Relaxed structures from a DFT study of these cases:
- solid V(C5H5)2; molecular crystal, 2 formula units per primitive cell
- gaseous V(C5H5)2; 2 formula units per primitive cell

They can include metastable forms, forms that only their symmetry keeps from distorting, and reference structures, such as a clean host or a free molecule. Many lattices were held, and may come from another functional.

The crystal (V(C5H5)2, net moment 6 μB), relaxed in rev-vdW-DF2 with the lattice free:
{"group": "P2_1/c", "cell": {"a": 5.632, "b": 8.3, "c": 10.088, "beta": 121.36}, "sites": [["C", "4e", 0.0681, 0.1961, 0.172], ["C", "4e", 0.1066, 0.2368, 0.5541], ["C", "4e", 0.2753, 0.0751, 0.2516], ["C", "4e", 0.338, 0.1838, 0.0612], ["C", "4e", 0.4419, 0.0675, 0.1831], ["H", "4e", 0.0223, 0.6439, 0.0288], ["H", "4e", 0.0911, 0.7307, 0.3029], ["H", "4e", 0.3009, 0.0005, 0.3471], ["H", "4e", 0.3856, 0.0151, 0.7836], ["H", "4e", 0.4176, 0.2057, 0.9849], ["V", "2a", 0, 0, 0]]}

A free molecule (10 C, 10 H and 1 V atoms, net moment 3 μB), relaxed in rev-vdW-DF2:
21
pbc="F F F"
H -1.869 0.861 -2.169
H -1.588 -1.801 -1.781
H -2.18 2.03 0.25
H -1.727 -2.277 0.878
H -2.092 0.091 2.133
H 1.727 2.277 -0.878
H 1.588 1.801 1.781
H 2.092 -0.091 -2.133
H 1.869 -0.861 2.169
H 2.18 -2.03 -0.25
C -1.882 0.35 -1.208
C -1.734 -1.053 -1.004
C -2.046 0.966 0.067
C -1.807 -1.304 0.398
C -2 -0.056 1.059
C 1.807 1.304 -0.398
C 1.734 1.053 1.004
C 2 0.056 -1.059
C 1.882 -0.35 1.208
C 2.046 -0.966 -0.067
V 0 0 0
